Relaxed point defects in AlZn2SiPSe4 (C222)

Each is one defect in a periodic cell, named by the atoms that it adds and removes. Nearby atoms may have rearranged, and its site needn't be the most stable one. Unless it was free, the lattice is the bulk crystal's, which may come from another functional.

One Se vacancy (Al8P8Se31Si8Zn16, charge +2), loosely relaxed in r2SCAN:
71
Lattice="0 0 -11.0649 10.5962 0 -5.5324 2.649 -13.8174 0" pbc="T T T"
Se 12.186 -9.608 -15.104
Se 9.354 -1.459 -15.132
Zn 10.574 -8.224 -13.857
Zn 7.933 -5.612 -13.857
Al 10.629 -13.801 -13.831
Se 6.697 -12.378 -12.543
Se 12.039 -12.316 -12.533
Se 9.079 -9.64 -12.525
Se 4.174 -4.171 -12.513
Se 9.428 -4.169 -12.502
Se 6.567 -1.442 -12.547
P 6.62 -6.905 -12.39
P 11.862 -6.843 -12.404
Zn 5.301 -10.992 -11.085
Zn 10.553 -10.987 -11.108
Si 2.652 -8.219 -11.062
Si 7.975 -8.202 -11.12
Si 5.288 -5.598 -11.1
Si 10.517 -5.555 -11.056
Zn 2.643 -2.856 -11.068
Zn 7.925 -2.836 -11.063
Al 0.01 -0.013 -11.062
Al 5.302 -0.016 -11.079
P 3.944 -6.876 -9.779
P 9.245 -6.91 -9.76
Se 6.889 -9.664 -9.704
Se 12.141 -9.617 -9.696
Se 1.106 -4.196 -9.666
Se 6.408 -4.204 -9.671
Se 3.918 -12.37 -9.601
Se 9.207 -12.38 -9.614
Se 4.064 -1.478 -9.612
Se 9.358 -1.451 -9.617
Zn 5.582 -7.996 -8.626
Zn 10.538 -8.195 -8.263
Zn 2.648 -5.554 -8.313
Zn 7.907 -5.613 -8.293
Al 2.653 -0.035 -8.327
Al 7.967 -0.005 -8.303
Se 6.791 -12.415 -7.059
Se 12.011 -12.366 -6.994
Se 4.161 -4.177 -6.965
Se 9.457 -4.233 -6.958
Se 1.253 -1.458 -7.006
Se 6.576 -1.497 -7.035
Se 9.093 -9.649 -6.907
P 6.581 -6.955 -6.831
P 11.914 -6.939 -6.837
Si 5.278 -5.584 -5.568
Al 0.001 -0.007 -5.554
Zn 10.665 -10.966 -5.484
Si 7.944 -8.218 -5.532
Si 10.591 -5.631 -5.539
Zn 7.969 -2.858 -5.546
Zn 2.635 -2.845 -5.531
Al 5.371 -0.063 -5.545
Zn 5.664 -11.391 -5.264
Si 2.324 -7.859 -5.254
P 3.978 -6.9 -4.22
P 9.262 -6.917 -4.236
Se 6.419 -4.203 -4.151
Se 9.215 -12.373 -4.081
Se 6.754 -9.588 -4.119
Se 1.113 -4.19 -4.121
Se 4.048 -1.46 -4.08
Se 3.884 -12.366 -4.04
Zn 5.253 -8.216 -2.705
Zn 2.603 -5.567 -2.712
Al 2.646 -0.041 -2.738
Se 1.231 -1.486 -1.468
Se 3.764 -9.647 -1.406

One Se vacancy (Al8P8Se31Si8Zn16, charge -2), loosely relaxed in r2SCAN:
71
Lattice="0 0 -11.0649 10.5962 0 -5.5324 2.649 -13.8174 0" pbc="T T T"
Se 9.377 -1.441 -15.167
Se 12.145 -9.619 -15.11
Al 10.64 -13.807 -13.84
Zn 10.604 -8.153 -13.819
Zn 7.922 -5.596 -13.799
Se 12.059 -12.356 -12.566
Se 6.678 -12.339 -12.545
Se 9.126 -9.634 -12.535
Se 9.393 -4.125 -12.45
Se 6.561 -1.417 -12.526
P 6.619 -6.944 -12.373
P 11.832 -6.762 -12.379
Se 4.191 -4.287 -12.377
Al 2.694 -13.796 -11.085
Al 7.953 -13.761 -11.089
Zn 10.684 -10.897 -11.106
Si 7.955 -8.264 -11.09
Zn 2.66 -2.854 -11.097
Zn 5.356 -10.858 -11.042
Si 2.685 -8.199 -11.001
Si 5.281 -5.767 -10.952
Si 10.522 -5.564 -11.05
Zn 7.885 -2.852 -11.019
Se 12.267 -9.538 -9.841
P 9.263 -6.942 -9.772
Se 6.825 -9.547 -9.654
Se 1.119 -4.186 -9.702
Se 4.087 -1.462 -9.651
Se 3.963 -12.378 -9.619
Se 9.261 -12.329 -9.646
P 4.005 -7.081 -9.566
Se 6.419 -4.272 -9.616
Se 9.353 -1.418 -9.63
Zn 10.692 -8.23 -8.391
Al 10.627 -13.784 -8.311
Zn 7.833 -5.797 -8.279
Zn 2.642 -5.6 -8.326
Al 2.701 -0.029 -8.315
Zn 4.609 -8.621 -7.35
Se 6.814 -12.482 -7.051
Se 12.027 -12.332 -7.002
Se 9.407 -4.312 -6.98
Se 1.278 -1.477 -7.021
Se 6.625 -1.482 -7.014
Se 9.116 -9.583 -6.924
Se 4.18 -4.186 -6.924
P 6.457 -7.029 -6.807
Zn 5.366 -10.605 -6.227
Si 2.764 -8.011 -5.773
Al 2.718 -13.792 -5.547
Zn 10.619 -10.914 -5.512
Si 7.906 -8.197 -5.498
Si 10.584 -5.654 -5.539
Si 5.299 -5.611 -5.485
Zn 2.637 -2.897 -5.525
Zn 7.993 -2.905 -5.546
Al 5.33 -0.071 -5.54
Se 4.025 -12.315 -4.24
Se 6.771 -9.664 -4.181
P 9.246 -6.893 -4.211
P 3.934 -6.84 -4.19
Se 9.222 -12.399 -4.095
Se 1.098 -4.176 -4.09
Se 6.448 -4.155 -4.105
Se 4.048 -1.483 -4.059
Al 5.289 -13.759 -2.847
Zn 5.287 -8.211 -2.816
Zn 2.633 -5.603 -2.716
Se 1.274 -1.43 -1.504
Se 3.761 -9.614 -1.401
P 1.337 -6.95 -1.279

One Se vacancy (Al8P8Se31Si8Zn16, charge +1, atomic moments summing to 0.4 μB), relaxed in r2SCAN:
71
Lattice="0 0 -11.0649 10.5962 0 -5.5324 2.649 -13.8174 0" pbc="T T T"
Se 12.187 -9.613 -15.114
Se 9.342 -1.451 -15.133
Al 10.625 -13.795 -13.822
Zn 10.594 -8.204 -13.848
Zn 7.93 -5.601 -13.84
Se 6.691 -12.376 -12.537
Se 12.038 -12.319 -12.535
Se 9.077 -9.627 -12.509
Se 4.166 -4.176 -12.494
Se 9.426 -4.167 -12.482
Se 6.561 -1.434 -12.54
P 6.606 -6.904 -12.388
P 11.858 -6.862 -12.387
Zn 5.289 -10.97 -11.09
Zn 10.596 -10.944 -11.083
Si 2.637 -8.204 -11.068
Si 7.964 -8.191 -11.108
Si 5.292 -5.592 -11.084
Si 10.552 -5.579 -11.067
Zn 2.641 -2.87 -11.059
Zn 7.927 -2.838 -11.059
Al 0.003 -0.003 -11.057
Al 5.305 -0.004 -11.071
Al 10.592 -0.003 -11.085
P 3.936 -6.872 -9.777
P 9.253 -6.907 -9.764
Se 6.865 -9.657 -9.693
Se 12.121 -9.619 -9.682
Se 1.104 -4.203 -9.665
Se 6.416 -4.196 -9.652
Se 3.917 -12.364 -9.598
Se 9.211 -12.366 -9.618
Se 4.053 -1.462 -9.61
Se 9.353 -1.44 -9.61
Zn 5.539 -8.01 -8.587
Al 10.608 -13.811 -8.303
Zn 10.591 -8.21 -8.321
Zn 2.621 -5.59 -8.285
Zn 7.91 -5.631 -8.293
Al 2.648 -0.024 -8.315
Se 6.784 -12.402 -7.047
Se 12.005 -12.362 -6.99
Se 4.164 -4.189 -6.959
Se 9.446 -4.231 -6.955
Se 1.258 -1.453 -6.997
Se 6.579 -1.49 -7.023
Se 9.102 -9.639 -6.92
P 6.575 -6.953 -6.82
P 11.91 -6.921 -6.85
Zn 10.657 -10.943 -5.493
Si 7.956 -8.216 -5.543
Si 2.559 -8.104 -5.522
Si 5.254 -5.615 -5.533
Si 10.582 -5.637 -5.538
Zn 2.642 -2.87 -5.529
Zn 7.953 -2.881 -5.53
Al 5.363 -0.058 -5.54
Zn 5.652 -11.369 -5.255
P 3.928 -6.882 -4.217
P 9.253 -6.915 -4.225
Se 9.217 -12.373 -4.085
Se 6.768 -9.584 -4.12
Se 1.098 -4.174 -4.121
Se 6.407 -4.208 -4.138
Se 4.046 -1.456 -4.078
Se 3.88 -12.37 -4.035
Zn 5.235 -8.172 -2.758
Zn 2.614 -5.574 -2.753
Al 2.645 -0.039 -2.737
Se 1.233 -1.477 -1.456
Se 3.766 -9.621 -1.407

One Se vacancy (Al8P8Se31Si8Zn16, charge -1, atomic moments summing to 0.5 μB), relaxed in r2SCAN:
71
Lattice="0 0 -11.0649 10.5962 0 -5.5324 2.649 -13.8174 0" pbc="T T T"
Se 9.363 -1.441 -15.185
Se 12.15 -9.625 -15.097
Al 10.625 -13.807 -13.864
Zn 10.598 -8.176 -13.809
Zn 7.933 -5.605 -13.789
Se 6.691 -12.335 -12.556
Se 12.036 -12.343 -12.58
Se 9.083 -9.63 -12.513
Se 9.447 -4.166 -12.458
Se 6.566 -1.433 -12.548
P 6.62 -6.944 -12.354
P 11.886 -6.824 -12.387
Se 4.194 -4.289 -12.385
Al 7.959 -13.779 -11.105
Zn 5.344 -10.888 -11.051
Zn 10.647 -10.91 -11.113
Si 10.563 -5.609 -11.051
Zn 2.654 -2.853 -11.106
Zn 7.921 -2.859 -11.054
Si 7.938 -8.255 -11.05
Si 2.679 -8.202 -10.993
Si 5.292 -5.744 -10.95
Se 12.25 -9.578 -9.822
P 9.271 -6.944 -9.752
Se 1.123 -4.188 -9.697
Se 4.074 -1.451 -9.656
Se 3.938 -12.38 -9.635
Se 9.241 -12.336 -9.65
Se 6.798 -9.581 -9.628
P 4.009 -7.064 -9.58
Se 6.435 -4.242 -9.626
Se 9.364 -1.416 -9.643
Zn 10.685 -8.235 -8.372
Al 10.622 -13.785 -8.33
Zn 7.857 -5.748 -8.291
Zn 2.647 -5.599 -8.332
Al 2.683 -0.013 -8.332
Zn 4.707 -8.56 -7.396
Se 6.756 -12.39 -7.07
Se 12.021 -12.329 -7.024
Se 9.408 -4.289 -6.967
Se 1.276 -1.467 -7.029
Se 6.591 -1.45 -7.029
Se 9.122 -9.6 -6.923
Se 4.186 -4.191 -6.932
P 6.506 -7.012 -6.805
Zn 5.305 -10.724 -5.897
Si 2.78 -8.102 -5.738
Al 2.69 -13.791 -5.582
Zn 7.955 -2.883 -5.552
Al 5.311 -0.01 -5.571
Zn 10.643 -10.918 -5.511
Si 7.943 -8.194 -5.509
Si 5.303 -5.607 -5.489
Si 10.589 -5.648 -5.541
Zn 2.638 -2.893 -5.535
Se 3.988 -12.286 -4.242
Se 6.768 -9.643 -4.169
P 3.943 -6.865 -4.212
P 9.259 -6.898 -4.202
Se 9.218 -12.375 -4.107
Se 1.111 -4.196 -4.098
Se 6.443 -4.171 -4.099
Se 4.046 -1.444 -4.098
Al 5.305 -13.749 -2.85
Zn 5.275 -8.19 -2.785
Zn 2.641 -5.609 -2.726
Se 1.278 -1.42 -1.526
Se 3.766 -9.609 -1.396
P 1.343 -6.951 -1.281
Al 2.677 -13.799 -0.044

One P vacancy (Al8P7Se32Si8Zn16, charge +3), relaxed in r2SCAN:
71
Lattice="0 0 -11.0649 10.5962 0 -5.5324 2.649 -13.8174 0" pbc="T T T"
Al 10.585 -0.016 -16.587
Se 12.082 -9.691 -15.201
Se 9.363 -1.472 -15.11
Zn 7.987 -5.552 -13.881
Zn 10.549 -8.241 -13.83
Al 7.954 -0.005 -13.835
Se 6.712 -12.358 -12.538
Se 11.984 -12.358 -12.527
Se 9.048 -9.63 -12.452
Se 4.118 -4.212 -12.48
Se 9.491 -4.194 -12.479
Se 6.546 -1.448 -12.526
P 11.869 -6.974 -12.354
P 6.649 -6.942 -12.43
Si 5.708 -5.268 -11.401
Al 7.962 -13.796 -11.053
Zn 10.589 -10.985 -11.057
Si 10.577 -5.624 -11.05
Zn 8.057 -2.707 -11.101
Zn 5.281 -11.118 -11.03
Si 7.971 -8.18 -11.048
Zn 2.674 -2.709 -11.047
Se 6.706 -9.567 -9.721
Se 12.126 -9.634 -9.655
P 9.26 -6.895 -9.732
Se 1.245 -4.246 -9.723
Se 6.472 -4.133 -9.672
Se 3.862 -12.384 -9.56
Se 9.191 -12.343 -9.581
Se 4.085 -1.441 -9.569
Se 9.399 -1.426 -9.565
Al 10.595 -13.805 -8.3
Zn 10.561 -8.263 -8.347
Zn 7.999 -5.573 -8.288
Al 2.653 0 -8.282
Zn 5.564 -8.49 -7.916
Zn 2.394 -5.32 -7.922
Se 6.715 -12.366 -7.003
Se 12.006 -12.365 -6.996
Se 3.73 -9.659 -6.968
Se 4.222 -4.149 -6.963
Se 1.243 -1.453 -7
Se 6.566 -1.46 -6.995
Se 9.06 -9.625 -6.944
P 11.9 -6.878 -6.893
Se 9.508 -4.187 -6.918
P 6.679 -6.839 -6.812
Zn 10.499 -11.103 -5.571
Al 2.665 -13.793 -5.534
Zn 5.307 -11.024 -5.532
Si 2.647 -8.214 -5.527
Si 7.97 -8.192 -5.518
Si 5.304 -5.592 -5.523
Si 10.581 -5.635 -5.513
Zn 2.648 -2.782 -5.516
Zn 7.967 -2.824 -5.523
Al 5.291 -0.022 -5.534
P 3.974 -6.904 -4.263
P 9.285 -6.918 -4.203
Se 3.898 -12.347 -4.051
Se 6.816 -9.622 -4.141
Se 1.128 -4.192 -4.137
Se 6.425 -4.177 -4.119
Se 9.153 -12.386 -4.037
Se 4.06 -1.462 -4.041
Zn 5.301 -8.188 -2.866
Zn 2.643 -5.626 -2.865
Al 5.301 -13.81 -2.767
Se 1.245 -1.453 -1.474
Se 3.838 -9.619 -1.409
Si 2.238 -8.56 -0.34

One P vacancy (Al8P7Se32Si8Zn16, charge -3), loosely relaxed in r2SCAN:
71
Lattice="0 0 -11.0649 10.5962 0 -5.5324 2.649 -13.8174 0" pbc="T T T"
Se 12.089 -9.644 -15.207
Se 9.361 -1.463 -15.139
Zn 10.655 -8.246 -13.828
Zn 7.982 -5.636 -13.85
Al 7.955 0.001 -13.836
Se 6.695 -12.365 -12.49
Se 11.992 -12.356 -12.528
Se 4.213 -4.196 -12.517
Se 9.53 -4.206 -12.52
Se 6.584 -1.449 -12.517
Se 9.032 -9.596 -12.418
P 6.606 -6.838 -12.404
Al 2.646 -13.802 -11.062
Zn 10.586 -10.912 -11.069
Zn 5.271 -10.844 -11.106
Si 7.867 -8.106 -11.082
Si 10.616 -5.659 -11.091
Zn 2.688 -2.979 -11.106
Zn 7.967 -2.957 -11.06
Al 5.306 -0.016 -11.06
Si 2.931 -7.972 -10.908
Si 5.038 -5.851 -10.917
P 9.234 -6.878 -9.76
Se 6.445 -4.169 -9.69
Se 3.918 -12.358 -9.618
Se 9.18 -12.356 -9.6
Se 12.094 -9.63 -9.642
Se 6.537 -9.327 -9.629
Se 1.408 -4.485 -9.628
Se 4.03 -1.461 -9.617
Se 9.344 -1.424 -9.624
Zn 4.855 -7.738 -8.456
Zn 3.108 -6.084 -8.474
Al 5.301 -13.814 -8.313
Al 10.593 -13.812 -8.3
Zn 10.578 -8.175 -8.315
Zn 7.891 -5.552 -8.306
Se 6.686 -12.374 -6.98
Se 11.963 -12.364 -6.979
Se 9.027 -9.609 -6.984
Se 6.558 -1.461 -6.996
Se 1.266 -1.438 -6.981
Se 3.784 -9.6 -6.921
P 1.375 -6.908 -6.854
P 6.583 -6.901 -6.857
Se 4.17 -4.211 -6.927
Se 9.521 -4.22 -6.9
Si 7.936 -8.154 -5.559
Si 10.686 -5.705 -5.555
Al 2.662 -13.794 -5.528
Zn 5.298 -10.884 -5.53
Zn 10.579 -10.851 -5.516
Si 2.645 -8.197 -5.519
Si 5.307 -5.61 -5.523
Zn 2.654 -2.926 -5.534
Zn 7.961 -2.912 -5.544
Al 5.288 -0.021 -5.53
P 3.978 -6.907 -4.207
P 9.312 -6.936 -4.233
Se 3.924 -12.361 -4.058
Se 9.199 -12.393 -4.091
Se 6.838 -9.599 -4.134
Se 1.112 -4.213 -4.133
Se 6.454 -4.187 -4.106
Se 4.03 -1.456 -4.058
Zn 5.299 -8.217 -2.72
Zn 2.65 -5.601 -2.724
Al 2.653 0.001 -2.741
Se 3.746 -9.63 -1.449
Se 1.263 -1.455 -1.424
P 1.359 -6.982 -1.331

One P vacancy (Al8P7Se32Si8Zn16, charge +1), relaxed in r2SCAN:
71
Lattice="0 0 -11.0649 10.5962 0 -5.5324 2.649 -13.8174 0" pbc="T T T"
Se 12.306 -9.414 -15.239
Se 9.352 -1.477 -15.136
Zn 10.632 -8.214 -13.88
Zn 7.922 -5.597 -13.836
Al 7.955 -0.012 -13.834
Se 11.999 -12.377 -12.527
Se 6.695 -12.341 -12.545
Se 9.098 -9.62 -12.485
Se 4.17 -4.264 -12.518
Se 9.423 -4.205 -12.455
Se 6.527 -1.453 -12.529
P 6.611 -6.961 -12.421
P 11.87 -6.948 -12.326
Al 7.948 -13.793 -11.073
Zn 5.246 -10.973 -11.114
Zn 10.599 -10.972 -11.073
Si 7.958 -8.185 -11.091
Si 2.878 -7.949 -11.148
Si 5.087 -5.869 -11.148
Zn 2.716 -2.84 -11.122
Al 10.567 -0.039 -11.068
Si 10.551 -5.615 -11.037
Zn 7.831 -2.925 -11.037
Se 6.744 -9.586 -9.701
Se 12.126 -9.628 -9.659
P 9.263 -6.925 -9.73
Se 6.253 -4.399 -9.707
Se 1.217 -4.226 -9.703
Se 3.89 -12.367 -9.615
Se 9.19 -12.342 -9.598
Se 4.065 -1.451 -9.615
Se 9.285 -1.485 -9.607
Al 10.593 -13.799 -8.299
Zn 10.627 -8.221 -8.298
Zn 7.916 -5.6 -8.34
Al 2.651 0 -8.319
Zn 5.547 -8.485 -7.946
Zn 2.403 -5.328 -7.941
Se 6.705 -12.36 -7.022
Se 12.023 -12.361 -6.996
Se 9.461 -4.203 -6.951
Se 1.246 -1.459 -7.021
Se 6.55 -1.439 -6.996
Se 3.736 -9.653 -6.94
Se 9.12 -9.611 -6.922
Se 4.215 -4.158 -6.933
P 6.672 -6.869 -6.794
Si 10.6 -5.631 -5.553
Al 7.982 -13.775 -5.535
Zn 5.3 -11.016 -5.538
Zn 10.728 -10.869 -5.51
Si 2.662 -8.189 -5.501
Si 7.992 -8.196 -5.508
Si 5.29 -5.622 -5.498
Zn 7.944 -2.852 -5.544
Zn 2.651 -2.787 -5.524
Se 6.845 -9.662 -4.163
P 3.977 -6.909 -4.204
P 9.285 -6.889 -4.204
Se 1.105 -4.154 -4.158
Se 3.882 -12.391 -4.082
Se 9.273 -12.326 -4.087
Se 6.414 -4.186 -4.116
Se 4.074 -1.418 -4.075
Al 5.301 -13.81 -2.77
Zn 5.35 -8.269 -2.829
Zn 2.596 -5.557 -2.831
Se 3.783 -9.566 -1.451
Se 1.263 -1.47 -1.483
P 1.344 -6.863 -1.348
Al 0.004 -0.021 -0.008

One P vacancy (Al8P7Se32Si8Zn16, charge -1), relaxed in r2SCAN:
71
Lattice="0 0 -11.0649 10.5962 0 -5.5324 2.649 -13.8174 0" pbc="T T T"
Se 11.935 -9.742 -15.119
Se 9.347 -1.464 -15.149
Zn 10.496 -8.261 -13.803
Zn 7.93 -5.584 -13.824
Al 7.951 -0.001 -13.843
Se 12.009 -12.362 -12.543
Se 6.653 -12.333 -12.509
Se 9.531 -4.191 -12.51
Se 6.555 -1.446 -12.531
Se 9.043 -9.682 -12.42
P 11.928 -6.967 -12.428
P 6.679 -6.866 -12.309
Se 4.252 -4.426 -12.237
Al 7.938 -13.799 -11.08
Si 7.982 -8.183 -11.058
Si 10.654 -5.633 -11.101
Zn 2.71 -2.926 -11.065
Zn 8.023 -2.846 -11.102
Zn 5.247 -10.875 -11.043
Zn 10.651 -10.946 -11.048
Si 2.468 -8.047 -10.691
Si 5.468 -5.772 -10.687
P 9.33 -6.903 -9.755
Se 3.892 -12.371 -9.61
Se 9.197 -12.35 -9.613
Se 12.185 -9.632 -9.649
Se 6.699 -9.446 -9.621
Se 1.272 -4.372 -9.637
Se 6.606 -4.077 -9.589
Se 4.059 -1.443 -9.612
Se 9.383 -1.414 -9.615
Zn 5.263 -7.581 -8.783
Zn 2.684 -6.271 -8.812
Al 10.597 -13.812 -8.313
Zn 10.618 -8.233 -8.297
Zn 8.048 -5.545 -8.269
Al 2.651 0.001 -8.314
Se 3.874 -9.41 -7.073
Se 4.092 -4.399 -7.074
Se 6.685 -12.361 -7.006
Se 11.999 -12.369 -7.003
Se 9.03 -9.629 -6.969
Se 1.271 -1.459 -7.005
Se 6.538 -1.455 -7.015
P 6.622 -6.844 -6.894
Se 9.512 -4.128 -6.893
P 11.868 -6.953 -6.787
Al 2.685 -13.796 -5.55
Zn 10.528 -10.98 -5.565
Zn 5.28 -10.847 -5.624
Si 2.675 -8.191 -5.565
Si 7.9 -8.175 -5.574
Si 5.281 -5.612 -5.563
Zn 2.673 -2.976 -5.626
Si 10.572 -5.627 -5.533
Zn 7.897 -2.866 -5.519
Al 5.267 -0.024 -5.549
P 3.981 -6.908 -4.214
P 9.22 -6.905 -4.23
Se 9.161 -12.406 -4.08
Se 3.939 -12.332 -4.11
Se 6.777 -9.576 -4.13
Se 1.174 -4.234 -4.121
Se 6.368 -4.18 -4.108
Se 4.01 -1.487 -4.109
Al 5.304 -13.811 -2.79
Zn 5.276 -8.142 -2.662
Zn 2.68 -5.673 -2.665
Se 1.296 -1.472 -1.456
Se 3.703 -9.386 -1.156
Al 0.014 -0.014 -0.015

One P vacancy (Al8P7Se32Si8Zn16, charge +2, atomic moments summing to 0.4 μB), relaxed in r2SCAN:
71
Lattice="0 0 -11.0649 10.5962 0 -5.5324 2.649 -13.8174 0" pbc="T T T"
Al 10.591 -0.013 -16.591
Se 12.107 -9.634 -15.207
Se 9.357 -1.472 -15.122
Zn 7.976 -5.561 -13.865
Zn 10.568 -8.235 -13.845
Al 7.952 -0.009 -13.835
Se 6.706 -12.358 -12.539
Se 11.991 -12.365 -12.532
Se 9.064 -9.634 -12.464
Se 4.153 -4.201 -12.509
Se 9.479 -4.198 -12.474
Se 6.542 -1.452 -12.526
P 11.877 -6.964 -12.353
P 6.655 -6.927 -12.432
Si 2.496 -8.334 -11.231
Si 5.454 -5.502 -11.216
Al 7.957 -13.801 -11.059
Zn 5.265 -11.047 -11.079
Zn 10.6 -10.976 -11.067
Si 7.962 -8.181 -11.073
Zn 2.688 -2.775 -11.08
Zn 7.987 -2.79 -11.084
Si 10.573 -5.628 -11.049
Se 6.722 -9.575 -9.718
Se 12.13 -9.63 -9.655
P 9.261 -6.911 -9.736
Se 1.227 -4.241 -9.712
Se 6.443 -4.18 -9.67
Se 3.88 -12.371 -9.588
Se 9.194 -12.342 -9.593
Se 4.073 -1.448 -9.589
Se 9.362 -1.445 -9.584
Al 5.302 -13.816 -8.3
Al 10.595 -13.804 -8.303
Zn 10.58 -8.255 -8.333
Zn 7.978 -5.57 -8.312
Zn 5.542 -8.47 -7.959
Zn 2.417 -5.335 -7.951
Se 6.706 -12.366 -7.003
Se 12.008 -12.365 -6.996
Se 3.732 -9.649 -6.964
Se 4.222 -4.155 -6.953
Se 6.563 -1.455 -6.997
Se 1.243 -1.448 -7.007
Se 9.073 -9.618 -6.941
P 11.898 -6.893 -6.889
Se 9.496 -4.185 -6.931
P 6.672 -6.846 -6.82
Zn 10.559 -11.029 -5.555
Al 2.65 -13.809 -5.534
Zn 5.31 -10.995 -5.535
Si 2.656 -8.2 -5.517
Si 7.974 -8.185 -5.522
Si 5.297 -5.609 -5.513
Si 10.591 -5.633 -5.537
Zn 2.637 -2.803 -5.527
Zn 7.956 -2.841 -5.529
Al 5.301 -0.008 -5.535
P 3.974 -6.905 -4.23
P 9.286 -6.904 -4.21
Se 3.902 -12.357 -4.069
Se 9.185 -12.372 -4.055
Se 6.832 -9.624 -4.148
Se 1.123 -4.192 -4.142
Se 6.419 -4.185 -4.114
Se 4.052 -1.455 -4.062
Al 5.301 -13.811 -2.77
Zn 5.323 -8.209 -2.825
Zn 2.632 -5.605 -2.816
Se 3.8 -9.629 -1.456
Se 1.253 -1.454 -1.473

One P vacancy (Al8P7Se32Si8Zn16, charge -2, atomic moments summing to 0.5 μB), relaxed in r2SCAN:
71
Lattice="0 0 -11.0649 10.5962 0 -5.5324 2.649 -13.8174 0" pbc="T T T"
Se 11.98 -9.718 -15.166
Se 9.353 -1.467 -15.136
Zn 7.982 -5.591 -13.856
Al 10.606 -13.815 -13.831
Zn 10.559 -8.256 -13.801
Se 11.998 -12.356 -12.519
Se 6.663 -12.343 -12.481
Se 9.556 -4.192 -12.526
Se 6.57 -1.439 -12.514
Se 9.031 -9.648 -12.422
P 6.679 -6.836 -12.374
Se 4.247 -4.322 -12.37
Al 7.941 -13.813 -11.055
Zn 10.618 -10.915 -11.05
Zn 5.256 -10.845 -11.05
Si 7.935 -8.142 -11.077
Si 10.658 -5.65 -11.112
Zn 2.702 -2.966 -11.08
Zn 8.026 -2.885 -11.1
Al 0.006 -0.001 -11.057
Si 2.571 -8.048 -10.8
Si 5.356 -5.773 -10.801
P 9.288 -6.881 -9.774
Se 3.907 -12.363 -9.603
Se 9.192 -12.349 -9.6
Se 12.137 -9.629 -9.636
Se 6.608 -9.344 -9.619
Se 1.359 -4.473 -9.637
Se 6.555 -4.1 -9.643
Se 4.04 -1.458 -9.607
Se 9.368 -1.417 -9.611
Zn 2.873 -6.349 -8.789
Zn 5.085 -7.513 -8.731
Al 10.592 -13.816 -8.297
Zn 10.566 -8.223 -8.33
Zn 7.991 -5.546 -8.282
Al 2.651 0 -8.3
Se 6.68 -12.371 -6.976
Se 11.976 -12.371 -6.98
Se 9.001 -9.626 -6.987
Se 3.832 -9.52 -6.988
Se 4.122 -4.298 -6.99
Se 6.547 -1.462 -6.993
Se 1.276 -1.448 -6.971
P 1.371 -6.951 -6.888
P 11.867 -6.981 -6.851
P 6.596 -6.856 -6.883
Se 9.522 -4.164 -6.9
Zn 5.282 -10.853 -5.567
Zn 10.518 -10.929 -5.558
Si 7.903 -8.161 -5.575
Si 10.617 -5.667 -5.551
Zn 2.679 -2.961 -5.561
Al 2.681 -13.789 -5.526
Si 2.672 -8.209 -5.548
Si 5.283 -5.596 -5.549
Zn 7.93 -2.897 -5.526
Al 5.269 -0.03 -5.526
P 3.981 -6.908 -4.212
P 9.265 -6.927 -4.24
Se 9.175 -12.402 -4.077
Se 3.934 -12.339 -4.069
Se 6.804 -9.574 -4.12
Se 1.151 -4.243 -4.116
Se 6.415 -4.183 -4.1
Se 4.02 -1.475 -4.061
Al 5.301 -13.812 -2.754
Zn 5.288 -8.15 -2.682
Zn 2.675 -5.664 -2.683
Se 1.283 -1.466 -1.426
Se 3.716 -9.483 -1.279

One Zn vacancy (Al8P8Se32Si8Zn15, charge -1, atomic moments summing to 0.6 μB), relaxed in r2SCAN:
71
Lattice="0 0 -11.0649 10.5962 0 -5.5324 2.649 -13.8174 0" pbc="T T T"
Se 12.108 -9.612 -15.193
Se 9.333 -1.448 -15.161
Zn 10.595 -8.193 -13.841
Zn 7.943 -5.614 -13.833
Al 7.942 -0.019 -13.833
Se 6.722 -12.304 -12.559
Se 11.991 -12.385 -12.523
Se 9.1 -9.625 -12.47
Se 9.48 -4.195 -12.481
Se 6.562 -1.46 -12.497
P 6.635 -6.919 -12.37
Se 4.129 -4.201 -12.4
Al 2.689 -13.8 -11.057
Al 7.906 -13.806 -11.076
Zn 5.303 -10.957 -11.066
Zn 10.604 -10.97 -11.061
Si 2.65 -8.183 -11.068
Si 7.963 -8.195 -11.071
Si 5.268 -5.615 -11.112
Si 10.606 -5.624 -11.068
Zn 7.953 -2.896 -11.033
P 3.986 -6.924 -9.754
P 9.277 -6.909 -9.752
Se 3.843 -1.431 -9.808
Se 6.835 -9.622 -9.662
Se 12.117 -9.622 -9.663
Se 1.168 -4.194 -9.732
Se 6.407 -4.216 -9.653
Se 9.198 -12.381 -9.608
Se 3.875 -12.301 -9.572
Se 9.38 -1.458 -9.567
Zn 2.595 -5.597 -8.374
Al 5.304 -13.799 -8.342
Zn 5.302 -8.212 -8.308
Zn 10.602 -8.209 -8.298
Zn 7.944 -5.601 -8.299
Al 7.945 -0.003 -8.297
Se 6.696 -12.361 -7.005
Se 11.989 -12.373 -6.99
Se 4.146 -4.221 -6.955
Se 6.509 -1.459 -7.027
Se 1.268 -1.441 -7.004
Se 3.779 -9.625 -6.939
Se 9.065 -9.62 -6.941
P 1.334 -6.907 -6.853
Se 9.473 -4.21 -6.937
P 6.615 -6.91 -6.844
P 11.907 -6.922 -6.844
Zn 5.298 -10.963 -5.534
Zn 10.598 -10.945 -5.54
Si 2.652 -8.188 -5.535
Si 7.936 -8.193 -5.529
Si 5.282 -5.621 -5.533
Si 10.625 -5.608 -5.488
Zn 2.645 -2.873 -5.533
Zn 7.933 -2.888 -5.546
Al 0.019 -0.007 -5.53
Al 5.274 -0.003 -5.535
P 3.967 -6.91 -4.214
P 9.259 -6.911 -4.23
Se 3.896 -12.363 -4.064
Se 9.205 -12.378 -4.084
Se 6.811 -9.629 -4.126
Se 1.147 -4.224 -4.114
Se 6.404 -4.197 -4.113
Se 4.024 -1.436 -4.062
Zn 5.305 -8.204 -2.763
Al 5.285 -13.799 -2.721
Zn 2.702 -5.6 -2.699
Se 3.78 -9.62 -1.407
Se 1.443 -1.436 -1.263
